Relaxed crystal structures

RbCaF3 (I4/mcm), relaxed in r2SCAN:
{"group": "I4/mcm", "cell": {"a": 6.254, "c": 8.946}, "sites": [["Rb", "4b", 0, 0.5, 0.25], ["Ca", "4c", 0, 0, 0], ["F", "4a", 0, 0, 0.25], ["F", "8h", 0.2144, 0.7144, 0]]}

CsBeF3 (Cmc21), relaxed in r2SCAN:
{"group": "Cmc2_1", "cell": {"a": 6.042, "b": 12.552, "c": 4.828}, "sites": [["Cs", "4a", 0, 0.355, 0.26], ["Be", "4a", 0, 0.0703, 0.2079], ["F", "4a", 0, 0.036, 0.8866], ["F", "8b", 0.2109, 0.132, 0.2622]]}

CsMgF3 (P63/mmc), relaxed in r2SCAN:
{"group": "P6_3/mmc", "cell": {"a": 6.271, "c": 5.213}, "sites": [["Cs", "2d", "1/3", "2/3", 0.75], ["Mg", "2a", 0, 0, 0], ["F", "6h", 0.1382, 0.2764, 0.25]]}

CsBaF3 (R3c), relaxed in r2SCAN:
{"group": "R3c", "cell": {"a": 7.093, "c": 17.113}, "sites": [["Cs", "6a", 0, 0, 0.283], ["Ba", "6a", 0, 0, 0.0202], ["F", "18b", 0.4264, 0.0206, 0.2588]]}

KCaF3 (Cmcm), relaxed in r2SCAN:
{"group": "Cmcm", "cell": {"a": 3.434, "b": 11.395, "c": 8.28}, "sites": [["K", "4c", 0, 0.2552, 0.25], ["Ca", "4a", 0, 0, 0], ["F", "4c", 0, 0.9288, 0.25], ["F", "8f", 0, 0.6253, 0.0538]]}

RbBeF3 (Cmc21), relaxed in r2SCAN:
{"group": "Cmc2_1", "cell": {"a": 5.732, "b": 12.066, "c": 4.642}, "sites": [["Rb", "4a", 0, 0.1494, 0], ["Be", "4a", 0, 0.4275, 0.0627], ["F", "4a", 0, 0.4569, 0.3998], ["F", "8b", 0.222, 0.3647, 0.9975]]}

LiRaF3 (Pm-3m), relaxed in r2SCAN:
{"group": "Pm-3m", "cell": {"a": 4.075}, "sites": [["Li", "1a", 0, 0, 0], ["Ra", "1b", 0.5, 0.5, 0.5], ["F", "3d", 0.5, 0, 0]]}
